Relaxed point defects in CuGaSe2 (I-42d)

Each is one defect in a periodic cell, named by the atoms that it adds and removes. Nearby atoms may have rearranged, and its site needn't be the most stable one. Unless it was free, the lattice is the bulk crystal's, which may come from another functional.

Cu in place of one Se atom (Cu13Ga12Se23, charge -4, atomic moments summing to 0.6 μB), loosely relaxed in r2SCAN:
48
Lattice="2.8046 -8.4139 -5.548 2.8046 8.4139 -5.548 8.4139 -2.8046 5.548" pbc="T T T"
Cu 5.704 -2.737 -8.319
Ga 7.539 0.932 -7.767
Se 4.26 -4.161 -7.029
Se 6.997 -1.416 -6.781
Se 4.204 1.352 -6.835
Cu 2.778 -2.999 -5.485
Ga 5.369 -5.849 -5.41
Cu 8.419 -2.815 -5.432
Cu 13.88 -2.726 -5.438
Ga 5.515 -0.115 -5.429
Cu 4.991 -8.196 -4.57
Se 7.034 1.378 -4.175
Se 4.26 4.284 -4.213
Se 7.009 -4.242 -4.126
Se 12.589 -4.202 -4.109
Se 4.094 -1.472 -4.056
Se 9.87 -1.424 -4.1
Cu 3.485 -6.483 -4.021
Cu 8.556 0.111 -2.754
Ga 5.649 2.852 -2.824
Cu 8.39 -5.602 -2.701
Ga 5.639 -2.842 -2.736
Cu 2.803 0.086 -2.718
Ga 11.198 -2.841 -2.638
Se 9.847 -9.898 -1.513
Se 4.111 -4.204 -1.489
Se 7.05 -1.31 -1.462
Se 4.281 1.494 -1.446
Se 9.935 1.552 -1.444
Se 7.008 4.271 -1.372
Se 7.176 -7.114 -1.292
Se 9.791 -4.273 -1.243
Se 1.447 -1.15 -1.163
Cu 5.513 -5.715 -0.223
Cu 5.605 0 -0.053
Ga 8.617 -8.489 0.049
Ga 8.273 -2.794 0.019
Ga 2.944 -2.683 -0.024
Cu 11.208 0.059 -0.031
Ga 8.448 2.781 -0.042
Se 6.66 -4.055 1.217
Se 9.802 -1.388 1.349
Se 10.302 -7.582 1.439
Se 4.085 -1.164 1.399
Se 6.973 1.43 1.373
Ga 8.75 -5.369 2.38
Cu 5.433 -2.672 2.732
Ga 8.432 0.053 2.758

Cu in place of one Ga atom (Cu13Ga11Se24, charge -2), relaxed in r2SCAN:
48
Lattice="2.8046 -8.4139 -5.548 2.8046 8.4139 -5.548 8.4139 -2.8046 5.548" pbc="T T T"
Cu 5.597 0.001 -11.058
Cu 5.664 -2.812 -8.313
Ga 8.375 -0.084 -8.293
Cu 5.556 2.799 -8.31
Se 4.209 -4.182 -6.935
Se 6.98 -1.398 -6.923
Se 4.229 1.4 -6.914
Cu 8.374 -2.787 -5.589
Cu 2.831 2.774 -5.579
Ga 5.618 -5.621 -5.548
Cu 2.821 -2.782 -5.524
Cu 5.602 -0.003 -5.539
Ga 11.179 0.004 -5.545
Cu 8.403 2.77 -5.505
Ga 5.616 5.573 -5.548
Se 7.015 -4.2 -4.16
Se 4.196 -1.38 -4.179
Se 9.767 -1.406 -4.176
Se 7.022 1.36 -4.179
Se 4.205 4.178 -4.162
Se 4.195 -7.004 -4.146
Se 12.63 -4.207 -4.126
Cu 8.411 -5.598 -2.77
Ga 5.52 -2.778 -2.815
Cu 2.812 -0.047 -2.769
Cu 8.416 0.029 -2.776
Ga 5.696 2.755 -2.824
Ga 11.221 2.797 -2.762
Ga 11.248 -2.716 -2.737
Se 9.815 -9.828 -1.381
Se 6.998 -7.001 -1.409
Se 4.209 -4.258 -1.382
Se 9.826 -4.214 -1.399
Se 1.389 -1.39 -1.359
Se 7.01 -1.401 -1.408
Se 4.213 1.393 -1.405
Se 9.821 1.388 -1.366
Se 7.008 4.235 -1.379
Ga 8.419 -2.804 -0.017
Cu 5.624 0.005 -0.02
Ga 8.429 2.839 -0.005
Se 9.817 -7.004 1.367
Se 7.007 -4.211 1.383
Se 4.241 -1.412 1.361
Se 9.841 -1.408 1.391
Se 7.002 1.413 1.379
Cu 5.616 -2.811 2.772
Ga 8.426 0.002 2.772

Cu in place of one Ga atom (Cu13Ga11Se24, charge -1, atomic moments summing to 0.9 μB), relaxed in r2SCAN:
48
Lattice="2.8046 -8.4139 -5.548 2.8046 8.4139 -5.548 8.4139 -2.8046 5.548" pbc="T T T"
Cu 5.603 0.004 -11.071
Cu 5.653 -2.816 -8.327
Ga 8.379 -0.063 -8.301
Cu 5.556 2.796 -8.319
Se 4.209 -4.18 -6.934
Se 6.966 -1.399 -6.939
Se 4.247 1.394 -6.923
Cu 8.368 -2.781 -5.59
Cu 2.836 2.77 -5.584
Ga 5.621 -5.616 -5.55
Cu 2.819 -2.786 -5.528
Cu 5.611 -0.007 -5.531
Ga 11.188 0.002 -5.547
Cu 8.405 2.772 -5.514
Ga 5.619 5.581 -5.546
Se 4.193 -7.001 -4.155
Se 7.014 -4.19 -4.158
Se 4.196 -1.388 -4.179
Se 9.769 -1.403 -4.169
Se 7.02 1.383 -4.175
Se 4.205 4.178 -4.163
Se 12.636 -4.206 -4.142
Cu 8.406 -5.597 -2.778
Ga 5.53 -2.776 -2.793
Cu 2.815 -0.047 -2.774
Cu 8.404 0.032 -2.781
Ga 5.68 2.764 -2.798
Ga 11.225 2.8 -2.758
Ga 11.245 -2.743 -2.743
Se 9.815 -9.83 -1.384
Se 7.001 -6.997 -1.406
Se 4.207 -4.259 -1.381
Se 9.823 -4.221 -1.399
Se 1.396 -1.388 -1.361
Se 7.015 -1.396 -1.399
Se 4.212 1.385 -1.4
Se 9.818 1.38 -1.371
Se 7.011 4.245 -1.377
Ga 8.419 -2.81 -0.007
Cu 5.621 -0.002 -0.015
Ga 8.417 2.827 0.01
Se 9.822 -7.004 1.37
Se 7.004 -4.216 1.386
Se 4.237 -1.409 1.373
Se 9.845 -1.41 1.39
Se 6.995 1.405 1.385
Cu 5.619 -2.812 2.767
Ga 8.425 0.002 2.779

Ga in place of one Se atom (Cu12Ga13Se23, charge +1), relaxed in r2SCAN:
48
Lattice="2.8046 -8.4139 -5.548 2.8046 8.4139 -5.548 8.4139 -2.8046 5.548" pbc="T T T"
Cu 5.742 -2.742 -8.395
Ga 8.241 -0.064 -8.261
Cu 5.439 2.889 -8.218
Se 4.243 -4.076 -7.087
Se 4.272 1.318 -6.93
Se 7.069 -1.579 -6.798
Ga 5.427 -5.593 -5.619
Cu 2.861 -2.807 -5.609
Cu 2.894 2.777 -5.58
Cu 8.516 -2.951 -5.469
Ga 5.689 -0.088 -5.498
Ga 11.199 0.002 -5.544
Ga 4.032 -7.038 -4.179
Se 7.005 -4.302 -4.183
Se 12.678 -4.219 -4.181
Se 4.195 -1.428 -4.151
Se 7.071 1.387 -4.158
Se 4.25 4.192 -4.192
Se 9.828 -1.432 -4.147
Cu 8.421 -5.639 -2.786
Ga 5.661 -2.838 -2.815
Ga 11.231 -2.847 -2.784
Cu 2.871 0.031 -2.792
Cu 8.444 -0.021 -2.777
Ga 5.628 2.767 -2.766
Se 9.868 -9.738 -1.435
Se 7.018 -7.052 -1.426
Se 4.254 -4.273 -1.417
Se 9.818 -4.246 -1.411
Se 1.48 -1.351 -1.372
Se 7.014 -1.384 -1.401
Se 4.204 1.405 -1.367
Se 9.894 1.352 -1.42
Se 7.078 4.204 -1.42
Cu 11.046 5.514 -0.182
Ga 8.458 2.758 -0.051
Cu 5.666 -5.659 -0.023
Ga 2.886 -2.816 0.02
Ga 8.442 -2.79 -0.032
Cu 5.595 -0.035 -0.02
Se 9.885 -6.996 1.329
Se 9.893 -1.408 1.347
Se 7.004 1.403 1.329
Se 7.032 -4.21 1.361
Se 4.235 -1.381 1.43
Ga 8.493 0.068 2.684
Ga 8.462 -5.582 2.78
Cu 5.68 -2.792 2.769

Ga in place of one Se atom (Cu12Ga13Se23, charge +3), relaxed in r2SCAN:
48
Lattice="2.8046 -8.4139 -5.548 2.8046 8.4139 -5.548 8.4139 -2.8046 5.548" pbc="T T T"
Cu 5.701 -2.815 -8.353
Ga 8.376 -0.086 -8.262
Cu 5.458 2.902 -8.21
Se 4.211 -4.118 -7.03
Se 7.05 -1.539 -6.86
Se 4.265 1.346 -6.944
Ga 5.541 -5.589 -5.635
Cu 2.863 2.772 -5.592
Cu 8.485 -2.907 -5.519
Ga 5.677 -0.064 -5.5
Ga 11.227 -0.011 -5.533
Ga 5.662 5.579 -5.52
Se 7.019 -4.261 -4.187
Se 4.183 -1.418 -4.168
Se 9.821 -1.424 -4.161
Se 7.083 1.386 -4.168
Se 4.23 4.165 -4.182
Ga 3.983 -7.021 -4.128
Se 12.693 -4.239 -4.138
Cu 8.41 -5.629 -2.809
Ga 5.646 -2.807 -2.808
Ga 11.226 -2.844 -2.779
Cu 2.853 0.019 -2.799
Cu 8.448 -0.015 -2.788
Ga 5.661 2.779 -2.777
Se 9.871 -9.779 -1.412
Se 7.032 -7.029 -1.417
Se 4.257 -4.267 -1.412
Se 9.815 -4.249 -1.418
Se 7.023 -1.374 -1.413
Se 1.483 -1.35 -1.366
Se 4.212 1.388 -1.392
Se 9.88 1.358 -1.419
Se 7.075 4.218 -1.412
Cu 11.238 -5.611 -0.062
Cu 11.067 5.489 -0.141
Cu 5.662 -5.655 -0.032
Ga 8.437 -2.791 -0.035
Cu 5.6 -0.031 -0.044
Ga 8.458 2.76 -0.04
Se 9.882 -6.985 1.346
Se 9.889 -1.414 1.345
Se 7 1.402 1.336
Se 7.018 -4.206 1.352
Se 4.261 -1.396 1.4
Ga 8.474 0.03 2.685
Ga 8.445 -5.566 2.79
Cu 5.68 -2.8 2.761

Ga in place of one Se atom (Cu12Ga13Se23, charge -1), relaxed in r2SCAN:
48
Lattice="2.8046 -8.4139 -5.548 2.8046 8.4139 -5.548 8.4139 -2.8046 5.548" pbc="T T T"
Cu 5.699 -2.761 -8.348
Cu 5.367 2.887 -8.168
Se 4.257 -4.125 -7.016
Se 7.089 -1.483 -6.878
Se 4.203 1.324 -6.865
Cu 2.889 -2.8 -5.583
Cu 8.494 -2.836 -5.506
Ga 5.691 -0.096 -5.523
Cu 2.83 2.803 -5.541
Ga 5.466 -5.701 -5.433
Ga 3.828 -7.047 -4.194
Se 12.619 -4.258 -4.189
Se 7.075 -4.218 -4.177
Se 9.867 -1.402 -4.152
Se 7.065 1.392 -4.172
Se 4.232 4.21 -4.192
Se 4.211 -1.412 -4.119
Ga 5.452 -8.209 -2.793
Cu 8.414 -5.613 -2.757
Ga 5.678 -2.851 -2.809
Ga 11.238 -2.847 -2.783
Cu 8.443 -0.015 -2.782
Ga 5.616 2.773 -2.781
Cu 2.846 0.026 -2.745
Se 9.771 -9.794 -1.513
Se 4.237 -4.277 -1.424
Se 9.836 -4.236 -1.378
Se 7.023 -1.387 -1.396
Se 4.224 1.428 -1.38
Se 9.853 1.381 -1.408
Se 7.037 4.213 -1.417
Se 7.071 -7.005 -1.341
Se 1.402 -1.322 -1.346
Cu 11.007 5.587 -0.109
Ga 8.47 -8.403 -0.005
Cu 5.662 -5.615 0.004
Ga 2.855 -2.793 -0.008
Ga 8.446 -2.783 -0.016
Cu 5.59 -0.03 -0.033
Ga 8.39 2.764 -0.021
Se 9.872 -6.951 1.381
Se 7.008 -4.171 1.377
Se 4.167 -1.352 1.372
Se 9.855 -1.392 1.39
Se 6.965 1.387 1.359
Cu 5.537 -2.788 2.689
Ga 8.431 -5.551 2.786
Ga 8.453 0.073 2.758

Ga in place of one Se atom (Cu12Ga13Se23, charge -3), relaxed in r2SCAN:
48
Lattice="2.8046 -8.4139 -5.548 2.8046 8.4139 -5.548 8.4139 -2.8046 5.548" pbc="T T T"
Cu 5.683 -2.777 -8.341
Cu 5.522 2.835 -8.237
Se 4.251 -4.164 -7.023
Se 7.098 -1.472 -6.918
Se 4.184 1.387 -6.843
Cu 2.869 -2.852 -5.574
Ga 5.691 -0.081 -5.582
Cu 8.475 -2.829 -5.511
Cu 2.818 2.85 -5.505
Ga 5.406 -5.821 -5.399
Se 7.08 -4.249 -4.205
Se 12.649 -4.243 -4.207
Se 4.237 -1.436 -4.163
Se 9.885 -1.413 -4.163
Se 7.103 1.377 -4.211
Se 4.266 4.227 -4.189
Ga 3.775 -7.012 -4.139
Ga 5.453 -8.247 -3.011
Ga 5.673 -2.906 -2.826
Ga 11.283 -2.823 -2.78
Cu 2.884 0.005 -2.776
Cu 8.483 -0.007 -2.786
Ga 5.659 2.764 -2.81
Cu 8.408 -5.626 -2.749
Se 9.856 -9.877 -1.447
Se 7.053 -7.076 -1.405
Se 4.23 -4.279 -1.415
Se 9.854 -4.242 -1.394
Se 1.442 -1.361 -1.398
Se 7.038 -1.409 -1.437
Se 4.265 1.424 -1.429
Se 9.854 1.407 -1.397
Se 7.054 4.201 -1.407
Cu 5.702 -5.653 -0.055
Cu 5.589 -0.05 -0.067
Cu 11.208 5.519 -0.069
Ga 8.502 -8.403 -0.04
Ga 2.932 -2.763 -0.014
Ga 8.442 -2.799 -0.033
Ga 8.387 2.748 0.026
Se 6.998 -4.188 1.329
Se 9.858 -6.985 1.403
Se 4.283 -1.41 1.412
Se 9.843 -1.408 1.385
Se 6.945 1.341 1.377
Ga 8.464 -5.561 2.732
Cu 5.636 -2.827 2.762
Ga 8.432 0.027 2.781

Ga in place of one Se atom (Cu12Ga13Se23, charge +2, atomic moments summing to 0.8 μB), relaxed in r2SCAN:
48
Lattice="2.8046 -8.4139 -5.548 2.8046 8.4139 -5.548 8.4139 -2.8046 5.548" pbc="T T T"
Cu 5.724 -2.778 -8.38
Ga 8.298 -0.079 -8.262
Cu 5.451 2.891 -8.22
Se 4.227 -4.092 -7.063
Se 4.274 1.331 -6.936
Se 7.056 -1.566 -6.822
Ga 5.476 -5.593 -5.625
Cu 2.84 -2.804 -5.614
Cu 2.885 2.773 -5.582
Cu 8.498 -2.937 -5.495
Ga 5.683 -0.077 -5.494
Ga 11.213 -0.002 -5.541
Ga 4.023 -7.036 -4.163
Se 7.008 -4.28 -4.181
Se 12.689 -4.223 -4.16
Se 4.187 -1.426 -4.16
Se 9.824 -1.429 -4.158
Se 7.078 1.387 -4.16
Se 4.246 4.18 -4.188
Cu 8.412 -5.635 -2.795
Ga 5.652 -2.819 -2.807
Ga 11.231 -2.843 -2.78
Cu 2.865 0.027 -2.796
Cu 8.448 -0.02 -2.781
Ga 5.642 2.77 -2.767
Se 9.868 -9.755 -1.426
Se 7.02 -7.043 -1.424
Se 4.254 -4.272 -1.416
Se 9.812 -4.243 -1.415
Se 7.017 -1.376 -1.404
Se 1.483 -1.35 -1.372
Se 4.206 1.397 -1.375
Se 9.891 1.353 -1.417
Se 7.08 4.209 -1.418
Cu 11.053 5.503 -0.172
Cu 5.664 -5.659 -0.027
Ga 2.873 -2.823 0.021
Ga 8.438 -2.787 -0.03
Cu 5.593 -0.033 -0.026
Ga 8.464 2.761 -0.045
Se 9.886 -6.991 1.336
Se 9.891 -1.408 1.349
Se 7.002 1.406 1.33
Se 7.025 -4.209 1.357
Se 4.244 -1.389 1.418
Ga 8.482 0.053 2.685
Ga 8.456 -5.575 2.784
Cu 5.681 -2.795 2.765

Ga in place of one Se atom (Cu12Ga13Se23, charge -2, atomic moments summing to 0.6 μB), relaxed in r2SCAN:
48
Lattice="2.8046 -8.4139 -5.548 2.8046 8.4139 -5.548 8.4139 -2.8046 5.548" pbc="T T T"
Cu 5.697 -2.776 -8.344
Cu 5.474 2.838 -8.235
Se 4.262 -4.154 -7.022
Se 7.103 -1.482 -6.905
Se 4.203 1.353 -6.863
Cu 2.885 -2.832 -5.585
Ga 5.696 -0.095 -5.564
Cu 8.487 -2.84 -5.514
Cu 2.831 2.812 -5.525
Ga 5.455 -5.774 -5.427
Ga 3.824 -7.034 -4.168
Se 12.643 -4.26 -4.201
Se 7.086 -4.243 -4.196
Se 4.237 -1.433 -4.15
Se 9.877 -1.416 -4.16
Se 7.096 1.378 -4.204
Se 4.254 4.21 -4.196
Ga 5.479 -8.243 -2.912
Cu 8.422 -5.63 -2.764
Ga 5.689 -2.882 -2.824
Ga 11.271 -2.84 -2.786
Cu 2.878 0.001 -2.77
Cu 8.464 -0.019 -2.788
Ga 5.651 2.76 -2.807
Se 9.814 -9.839 -1.473
Se 7.08 -7.05 -1.376
Se 4.244 -4.279 -1.426
Se 9.853 -4.248 -1.397
Se 1.432 -1.359 -1.381
Se 7.043 -1.409 -1.416
Se 4.258 1.414 -1.417
Se 9.861 1.382 -1.405
Se 7.052 4.2 -1.416
Cu 5.602 -0.045 -0.057
Cu 11.121 5.543 -0.095
Ga 8.487 -8.409 -0.012
Cu 5.696 -5.637 -0.036
Ga 2.896 -2.797 -0.021
Ga 8.457 -2.803 -0.026
Ga 8.401 2.755 -0.007
Se 9.869 -6.968 1.391
Se 7.015 -4.19 1.356
Se 4.237 -1.403 1.37
Se 9.856 -1.409 1.39
Se 6.971 1.36 1.357
Cu 5.595 -2.813 2.727
Ga 8.451 -5.57 2.76
Ga 8.446 0.04 2.772

Ga in place of one Cu atom (Cu11Ga13Se24, charge +2), loosely relaxed in r2SCAN:
48
Lattice="2.8046 -8.4139 -5.548 2.8046 8.4139 -5.548 8.4139 -2.8046 5.548" pbc="T T T"
Ga 5.612 0 -11.086
Cu 5.636 -2.808 -8.324
Ga 8.432 -0.078 -8.268
Cu 5.569 2.825 -8.323
Se 4.197 -4.161 -6.947
Se 6.992 -1.443 -6.908
Se 4.217 1.434 -6.929
Ga 5.656 -5.557 -5.621
Cu 2.806 -2.788 -5.549
Cu 8.396 -2.837 -5.528
Ga 5.598 0.004 -5.526
Ga 11.162 0.038 -5.493
Cu 2.815 2.801 -5.548
Ga 5.658 5.562 -5.492
Se 12.618 -4.217 -4.15
Se 4.166 -1.397 -4.155
Se 9.767 -1.41 -4.164
Se 7.039 1.403 -4.171
Se 4.18 4.203 -4.162
Se 4.2 -6.984 -4.145
Se 7.017 -4.224 -4.141
Cu 8.42 -5.613 -2.773
Ga 5.6 -2.788 -2.78
Cu 2.814 0.023 -2.767
Cu 8.393 -0.005 -2.777
Ga 5.619 2.791 -2.794
Ga 11.141 2.783 -2.828
Cu 8.412 5.577 -2.771
Ga 11.179 -2.737 -2.722
Se 9.812 -9.82 -1.403
Se 7.007 -6.99 -1.405
Se 4.197 -4.228 -1.406
Se 9.82 -4.235 -1.403
Se 1.411 -1.392 -1.404
Se 7.001 -1.379 -1.392
Se 4.221 1.38 -1.388
Se 9.82 1.355 -1.4
Se 6.994 4.228 -1.388
Ga 8.376 2.758 -0.076
Cu 5.602 -5.609 -0.01
Ga 8.415 -2.799 -0.034
Cu 5.624 0.003 0.001
Se 9.831 -6.988 1.377
Se 6.977 -4.19 1.356
Se 4.253 -1.399 1.396
Se 9.856 -1.419 1.365
Se 6.996 1.406 1.389
Ga 8.491 0.029 2.706

One Cu vacancy (Cu31Ga32Se64, charge -1), relaxed in r2SCAN:
127
Lattice="0 -11.2185 -11.0959 -11.2185 0 -11.0959 11.2185 0 -11.0959" pbc="T T T"
Se -1.408 -9.806 -29.147
Cu -2.799 -8.427 -27.755
Se -4.193 -9.813 -26.354
Se 1.422 -9.823 -26.361
Se -1.421 -7.018 -26.357
Cu -2.805 -11.216 -24.976
Ga -5.623 -8.426 -24.958
Ga 0.007 -8.417 -24.975
Se -7.027 -9.835 -23.574
Se -1.401 -9.834 -23.579
Se 4.213 -9.838 -23.579
Se -4.207 -6.996 -23.584
Se 1.402 -6.992 -23.578
Se -1.409 -4.222 -23.581
Ga -8.443 -8.433 -22.154
Ga -2.806 -8.411 -22.19
Ga 2.811 -8.413 -22.196
Cu 0.001 -5.598 -22.199
Ga -2.773 -2.786 -22.153
Se -9.859 -9.877 -20.873
Se -1.356 -1.343 -20.875
Se -4.228 -9.819 -20.804
Se 1.386 -9.815 -20.802
Se 7 -9.81 -20.802
Se -6.988 -7.004 -20.81
Se -1.381 -7.01 -20.803
Se 4.226 -7.012 -20.799
Se -4.23 -4.212 -20.808
Se 1.383 -4.191 -20.81
Ga -8.429 -11.179 -19.462
Cu -11.176 -8.465 -19.469
Cu -0.036 -2.758 -19.471
Ga -2.784 -0.044 -19.46
Ga -2.803 -11.215 -19.412
Cu -5.61 -8.41 -19.427
Cu 0.002 -8.412 -19.418
Cu 5.612 -8.418 -19.422
Ga -8.412 -5.619 -19.42
Ga -2.804 -5.599 -19.421
Ga 2.796 -5.594 -19.433
Se 1.411 -1.415 -18.052
Se -7.004 -9.8 -18.031
Se -1.396 -9.799 -18.02
Se 4.203 -9.794 -18.023
Se -9.823 -7.043 -18.042
Se -4.202 -7.029 -18.031
Se 1.407 -7.023 -18.03
Se 7.014 -7.031 -18.03
Se -7.015 -4.189 -18.029
Se -1.392 -4.176 -18.043
Se 4.209 -4.189 -18.03
Se -4.212 -1.419 -18.03
Cu -8.412 -8.417 -16.658
Cu -2.8 -2.803 -16.658
Cu 2.805 -2.795 -16.662
Ga 0.002 -0.001 -16.677
Ga -5.603 -11.213 -16.644
Cu -2.804 -8.416 -16.643
Cu 2.796 -8.415 -16.639
Ga -11.209 -5.615 -16.648
Ga -5.608 -5.609 -16.648
Ga -0.007 -5.605 -16.648
Ga 5.612 -5.61 -16.645
Cu -8.412 -2.805 -16.641
Ga -5.613 -0.007 -16.643
Se -7.027 -7.016 -15.259
Se -1.421 -7.006 -15.255
Se 4.189 -7.01 -15.254
Se -9.798 -4.212 -15.255
Se -4.188 -4.202 -15.261
Se 1.423 -4.201 -15.264
Se 7.031 -4.209 -15.255
Se -1.42 -1.396 -15.264
Se 4.194 -1.405 -15.257
Se -4.173 -9.827 -15.244
Se 1.416 -9.808 -15.238
Se -7.044 -1.392 -15.243
Ga -5.596 -8.414 -13.874
Cu -8.407 -5.609 -13.875
Cu -2.808 -5.609 -13.875
Cu 2.801 -5.607 -13.878
Cu 8.42 -5.611 -13.877
Ga -5.619 -2.806 -13.875
Ga -0.003 -2.804 -13.88
Ga 5.625 -2.794 -13.862
Cu 2.809 -0.002 -13.879
Cu -2.755 -11.182 -13.83
Ga -0.041 -8.434 -13.834
Ga -11.177 -2.785 -13.832
Cu -8.464 -0.038 -13.829
Se -4.207 -6.994 -12.477
Se 1.408 -6.997 -12.485
Se -7.007 -4.226 -12.477
Se -1.399 -4.227 -12.482
Se 4.209 -4.223 -12.488
Se -4.21 -1.382 -12.485
Se 1.403 -1.385 -12.483
Se 7.029 -1.384 -12.478
Se -1.328 -9.874 -12.415
Se -9.89 -1.346 -12.413
Ga -2.775 -8.453 -11.141
Cu -5.606 -5.611 -11.095
Cu 0.002 -5.622 -11.1
Cu 5.612 -5.61 -11.108
Ga -8.44 -2.77 -11.142
Ga -2.809 -2.806 -11.101
Ga 2.808 -2.808 -11.094
Cu -5.622 -0.002 -11.102
Cu 0.002 -0.001 -11.1
Cu 5.626 -0.001 -11.099
Se -1.381 -7.03 -9.715
Se -4.222 -4.208 -9.702
Se 1.382 -4.207 -9.705
Se -6.997 -1.412 -9.709
Se -1.385 -1.403 -9.707
Se 4.228 -1.399 -9.708
Ga -2.791 -5.627 -8.336
Cu -5.607 -2.802 -8.327
Cu -0.001 -2.805 -8.321
Cu 5.613 -2.807 -8.329
Ga 2.804 -0.004 -8.314
Se -1.404 -4.196 -6.933
Se -4.2 -1.425 -6.928
Se 1.398 -1.419 -6.924
Cu -2.792 -2.806 -5.543
Ga 0 -0.001 -5.515
Se -1.416 -1.412 -4.141
